Relaxed structures: GaAs0.25Sb0.75/Al0.4375Ga0.5625As0.25Sb0.75 on InP(001)

Each layer is strained to the substrate's lattice, and an alloy is one quasirandom cell.

A superlattice of the two layers (Al12As11Ga36Sb37), relaxed in r2SCAN:
96
Lattice="8.3226 0 0 0 8.3226 0 0 0 36.6715" pbc="T T T"
Ga 4.129 4.146 0.749
Ga 0.025 4.188 0.671
Ga 0.087 8.296 0.827
Ga 4.059 0.02 0.899
As 2.044 0.014 2.329
Sb 6.263 0.002 2.325
Sb 2.046 4.167 2.302
Sb 6.269 4.152 2.255
Ga 1.982 2.006 3.807
Ga 6.244 6.223 3.837
Ga 2.069 6.341 3.769
Ga 6.353 2.091 3.875
As 0.019 2.069 5.32
Sb 4.153 2.073 5.297
Sb 0.012 6.249 5.374
Sb 4.142 6.254 5.367
Ga 8.321 0.119 6.823
Ga 0.014 4.038 6.812
Ga 4.166 0.037 6.902
Ga 4.147 4.129 6.885
Sb 2.064 0.059 8.426
Sb 6.261 0.061 8.428
Sb 2.064 4.097 8.427
Sb 6.257 4.106 8.427
Ga 2.068 6.237 9.887
Ga 6.257 6.256 9.911
Ga 2.081 2.081 10.087
Ga 6.241 2.069 10.098
As 0.012 2.068 11.466
As 4.148 2.066 11.466
Sb 0.015 6.251 11.465
Sb 4.148 6.252 11.464
Ga 0.086 0.101 12.946
Ga 4.171 4.043 12.91
Ga 8.314 4.058 12.894
Ga 4.069 0.117 12.969
As 2.061 0.078 14.423
Sb 6.255 0.064 14.432
Sb 2.07 4.118 14.445
Sb 6.255 4.097 14.495
Ga 2.077 6.362 15.811
Ga 6.241 6.277 15.934
Ga 2.006 1.996 15.99
Ga 6.344 2.039 16.118
Sb 0.037 6.283 17.442
Sb 4.122 6.297 17.45
As 0.052 2.027 17.515
Sb 4.137 2.037 17.535
Al 0.025 4.069 18.884
Al 0.095 0.078 19.028
Al 4.146 4.192 19.01
Ga 4.085 8.305 19.132
As 2.057 0.001 20.531
Sb 2.046 4.166 20.544
Sb 6.282 4.165 20.538
Sb 6.268 0.003 20.585
Al 2.083 1.971 21.997
Ga 2.039 6.344 22.008
Al 6.246 2.094 22.162
Ga 6.282 6.238 22.152
Sb 4.109 6.253 23.611
Sb 0.066 2.069 23.666
Sb 4.104 2.068 23.659
Sb 0.056 6.256 23.712
Ga 4.049 4.172 25.202
Ga 4.066 8.308 25.219
Ga 0.101 0.026 25.276
Al 0.135 4.135 25.277
As 2.108 0.014 26.706
Sb 6.22 0.019 26.705
As 2.119 4.14 26.72
Sb 6.214 4.14 26.713
Ga 2.095 6.243 28.046
Al 2.174 2.074 28.126
Ga 6.236 6.257 28.23
Ga 6.126 2.061 28.318
Sb 0.038 2.068 29.702
As 4.089 2.051 29.706
Sb 4.108 6.248 29.704
Sb 0.058 6.26 29.69
Ga 4.051 0.075 31.215
Al 4.135 4.044 31.151
Al 0.005 4.17 31.258
Al 0.126 8.322 31.316
Sb 6.212 0.019 32.726
As 2.113 0.015 32.76
Sb 2.106 4.153 32.799
Sb 6.199 4.156 32.798
Ga 2.126 6.35 34.238
Al 2.084 1.964 34.256
Ga 6.187 6.289 34.335
Al 6.232 2.05 34.375
Sb 0.028 6.295 35.808
Sb 0.038 2.028 35.89
Sb 4.115 2.031 35.911
Sb 4.12 6.293 35.931
